Relaxed crystal structures

Ti2Ni3 (I4/mmm), relaxed in r2SCAN:
{"group": "I4/mmm", "cell": {"a": 3.078, "c": 13.339}, "sites": [["Ni", "2a", 0, 0, 0], ["Ti", "4e", 0, 0, 0.3899], ["Ni", "4e", 0, 0, 0.1986]]}

Ti3Ni (Pm-3n), no spin, relaxed in r2SCAN:
{"group": "Pm-3n", "cell": {"a": 4.917}, "sites": [["Ni", "2a", 0, 0, 0], ["Ti", "6c", 0.25, 0, 0.5]]}

Ti3Ni4 (P-6m2), relaxed in r2SCAN:
{"group": "P-6m2", "cell": {"a": 4.688, "c": 4.687}, "sites": [["Ni", "3j", 0.5022, 0.4978, 0], ["Ti", "2g", 0, 0, 0.2493], ["Ti", "1d", "1/3", "2/3", 0.5], ["Ni", "1f", "2/3", "1/3", 0.5]]}

Ti2Ni (Cmmm), relaxed in r2SCAN:
{"group": "Cmmm", "cell": {"a": 4.848, "b": 18.177, "c": 4.855}, "sites": [["Ti", "8n", 0, 0.1388, 0.2526], ["Ti", "4g", 0.2487, 0, 0], ["Ti", "4j", 0, 0.4309, 0.5], ["Ti", "4j", 0, 0.2875, 0.5], ["Ni", "2d", 0, 0, 0.5], ["Ni", "4i", 0, 0.3673, 0], ["Ni", "4e", 0.25, 0.25, 0]]}

Ti9Ni7 (Amm2), no spin, relaxed in r2SCAN:
{"group": "Amm2", "cell": {"a": 4.765, "b": 12.511, "c": 7.459}, "sites": [["Ti", "2a", 0, 0, 0], ["Ti", "4d", 0, 0.1151, 0.3698], ["Ti", "4e", 0.5, 0.1198, 0.1267], ["Ti", "8f", 0.2522, 0.165, 0.7359], ["Ni", "2a", 0, 0, 0.6458], ["Ni", "2b", 0.5, 0, 0.4988], ["Ni", "2b", 0.5, 0, 0.8459], ["Ni", "4d", 0, 0.2013, 0.036], ["Ni", "4e", 0.5, 0.2047, 0.4425]]}
